Relaxed crystal structures

TaWTe4 (Pmn21), relaxed in r2SCAN+D4:
{"group": "Pmn2_1", "cell": {"a": 3.543, "b": 6.494, "c": 13.723}, "sites": [["Ta", "2a", 0, 0.0616, 0], ["W", "2a", 0, 0.581, 0.487], ["Te", "2a", 0, 0.1927, 0.3912], ["Te", "2a", 0, 0.3259, 0.8428], ["Te", "2a", 0, 0.6624, 0.0956], ["Te", "2a", 0, 0.8357, 0.6461]]}

WTe2 (Pmn21), no spin, relaxed in r2SCAN+D4:
{"group": "Pmn2_1", "cell": {"a": 3.503, "b": 6.283, "c": 14.487}, "sites": [["W", "2a", 0, 0.0672, 0], ["W", "2a", 0, 0.5772, 0.4854], ["Te", "2a", 0, 0.1812, 0.3922], ["Te", "2a", 0, 0.3252, 0.8494], ["Te", "2a", 0, 0.6712, 0.0932], ["Te", "2a", 0, 0.835, 0.636]]}

W2N3 (P63/mmc), relaxed in r2SCAN+D4:
{"group": "P6_3/mmc", "cell": {"a": 2.89, "c": 15.529}, "sites": [["W", "4f", "1/3", "2/3", 0.656], ["N", "2c", "1/3", "2/3", 0.25], ["N", "4f", "1/3", "2/3", 0.0848]]}

WNCl3 (P-1), relaxed in r2SCAN+D4:
{"group": "P-1", "cell": {"a": 7.873, "b": 8.184, "c": 9.128, "alpha": 98.14, "beta": 106.62, "gamma": 111.58}, "sites": [["W", "2i", 0.0129, 0.0575, 0.2291], ["W", "2i", 0.1262, 0.353, 0.621], ["N", "2i", 0.0603, 0.2221, 0.3935], ["N", "2i", 0.0555, 0.1642, 0.6896], ["Cl", "2i", 0.0686, 0.2294, 0.0484], ["Cl", "2i", 0.1907, 0.6498, 0.4753], ["Cl", "2i", 0.2194, 0.581, 0.8432], ["Cl", "2i", 0.3179, 0.0614, 0.2906], ["Cl", "2i", 0.3204, 0.0471, 0.8861], ["Cl", "2i", 0.4428, 0.4051, 0.6601]]}

WO2F2 (Pmc21), relaxed in r2SCAN+D4:
{"group": "Pmc2_1", "cell": {"a": 6.486, "b": 3.883, "c": 7.681}, "sites": [["W", "2a", 0, 0.0536, 0], ["O", "2a", 0, 0.0051, 0.2279], ["O", "2a", 0, 0.4973, 0.481], ["F", "4c", 0.2785, 0.0195, 0.4651]]}

WO2ClF (Cc), relaxed in r2SCAN+D4:
{"group": "Cc", "cell": {"a": 12.369, "b": 3.888, "c": 7.662, "beta": 107.95}, "sites": [["W", "4a", 0, 0.0572, 0], ["O", "4a", -0.0022, 0.0068, 0.2276], ["O", "4a", -0.0026, 0.4945, 0.481], ["Cl", "4a", 0.1907, 0.0128, 0.5603], ["F", "4a", 0.8456, 0.0178, 0.3876]]}
